Relaxed structures: Ca2CrO3Br

In Ca2CrO3Br, every Br atom was replaced by Cl or I. Each began in the structure of Ca2CrO3Br, and the atoms and the lattice relaxed within its symmetry.

Ca2CrO3Br (P4/nmm), spin-polarized, not the ground state, relaxed in rVV10 (VASP):
{"group": "P4/nmm", "origin": 2, "cell": {"a": 3.873, "c": 14.614}, "sites": [["Br", "2c", 0.25, 0.25, 0.408], ["Ca", "2c", 0.25, 0.25, 0.6862], ["Ca", "2c", 0.25, 0.25, 0.9126], ["Cr", "2c", 0.25, 0.25, 0.1944], ["O", "2c", 0.25, 0.25, 0.0653], ["O", "4f", 0.25, 0.75, 0.2141]]}

Ca2CrO3Br (P4/nmm), spin-polarized, not the ground state, relaxed in LDA (our DFT code):
{"group": "P4/nmm", "origin": 2, "cell": {"a": 3.765, "c": 14.115}, "sites": [["Br", "2c", 0.25, 0.25, 0.408], ["Ca", "2c", 0.25, 0.25, 0.6851], ["Ca", "2c", 0.25, 0.25, 0.9114], ["Cr", "2c", 0.25, 0.25, 0.1958], ["O", "2c", 0.25, 0.25, 0.066], ["O", "4f", 0.25, 0.75, 0.215]]}

Ca2CrO3Br (P4/nmm), spin-polarized, not the ground state, relaxed in r2SCAN+rVV10 (our DFT code):
{"group": "P4/nmm", "origin": 2, "cell": {"a": 3.833, "c": 14.416}, "sites": [["Br", "2c", 0.25, 0.25, 0.4054], ["Ca", "2c", 0.25, 0.25, 0.6877], ["Ca", "2c", 0.25, 0.25, 0.9127], ["Cr", "2c", 0.25, 0.25, 0.1953], ["O", "2c", 0.25, 0.25, 0.0661], ["O", "4f", 0.25, 0.75, 0.2133]]}

Ca2CrO3Cl (P4/nmm), spin-polarized, relaxed in LDA (our DFT code):
{"group": "P4/nmm", "origin": 2, "cell": {"a": 3.76, "c": 13.076}, "sites": [["Ca", "2c", 0.25, 0.25, 0.659], ["Ca", "2c", 0.25, 0.25, 0.9043], ["Cl", "2c", 0.25, 0.25, 0.4225], ["Cr", "2c", 0.25, 0.25, 0.2113], ["O", "2c", 0.25, 0.25, 0.0712], ["O", "4f", 0.25, 0.75, 0.2324]]}

Ca2CrO3Cl (P4/nmm), spin-polarized, relaxed in r2SCAN+rVV10 (our DFT code):
{"group": "P4/nmm", "origin": 2, "cell": {"a": 3.826, "c": 13.341}, "sites": [["Ca", "2c", 0.25, 0.25, 0.6615], ["Ca", "2c", 0.25, 0.25, 0.9056], ["Cl", "2c", 0.25, 0.25, 0.4206], ["Cr", "2c", 0.25, 0.25, 0.2111], ["O", "2c", 0.25, 0.25, 0.0715], ["O", "4f", 0.25, 0.75, 0.2308]]}

Ca2CrO3I (P4/nmm), spin-polarized, relaxed in LDA (our DFT code):
{"group": "P4/nmm", "origin": 2, "cell": {"a": 3.795, "c": 15.21}, "sites": [["Ca", "2c", 0.25, 0.25, 0.7101], ["Ca", "2c", 0.25, 0.25, 0.9179], ["Cr", "2c", 0.25, 0.25, 0.1812], ["I", "2c", 0.25, 0.25, 0.3973], ["O", "2c", 0.25, 0.25, 0.061], ["O", "4f", 0.25, 0.75, 0.1983]]}

Ca2CrO3I (P4/nmm), spin-polarized, relaxed in r2SCAN+rVV10 (our DFT code):
{"group": "P4/nmm", "origin": 2, "cell": {"a": 3.866, "c": 15.511}, "sites": [["Ca", "2c", 0.25, 0.25, 0.712], ["Ca", "2c", 0.25, 0.25, 0.919], ["Cr", "2c", 0.25, 0.25, 0.181], ["I", "2c", 0.25, 0.25, 0.3952], ["O", "2c", 0.25, 0.25, 0.0612], ["O", "4f", 0.25, 0.75, 0.1969]]}

Ca2CrO3I (P4/nmm), held on the lattice of Ca2CrO3Br, spin-polarized, relaxed in rVV10 (VASP):
{"group": "P4/nmm", "origin": 2, "cell": {"a": 3.873, "c": 14.612}, "sites": [["Ca", "2c", 0.25, 0.25, 0.6959], ["Ca", "2c", 0.25, 0.25, 0.9141], ["Cr", "2c", 0.25, 0.25, 0.1913], ["I", "2c", 0.25, 0.25, 0.4109], ["O", "2c", 0.25, 0.25, 0.0635], ["O", "4f", 0.25, 0.75, 0.2082]]}

Ca2CrO3I (P4/nmm), held on the lattice of Ca2CrO3Br, spin-polarized, relaxed in LDA (our DFT code):
{"group": "P4/nmm", "origin": 2, "cell": {"a": 3.765, "c": 14.113}, "sites": [["Ca", "2c", 0.25, 0.25, 0.6949], ["Ca", "2c", 0.25, 0.25, 0.9129], ["Cr", "2c", 0.25, 0.25, 0.1928], ["I", "2c", 0.25, 0.25, 0.4116], ["O", "2c", 0.25, 0.25, 0.0642], ["O", "4f", 0.25, 0.75, 0.209]]}

Ca2CrO3I (P4/nmm), held on the lattice of Ca2CrO3Br, spin-polarized, relaxed in r2SCAN+rVV10 (our DFT code):
{"group": "P4/nmm", "origin": 2, "cell": {"a": 3.833, "c": 14.415}, "sites": [["Ca", "2c", 0.25, 0.25, 0.697], ["Ca", "2c", 0.25, 0.25, 0.9142], ["Cr", "2c", 0.25, 0.25, 0.1921], ["I", "2c", 0.25, 0.25, 0.4096], ["O", "2c", 0.25, 0.25, 0.0642], ["O", "4f", 0.25, 0.75, 0.2075]]}
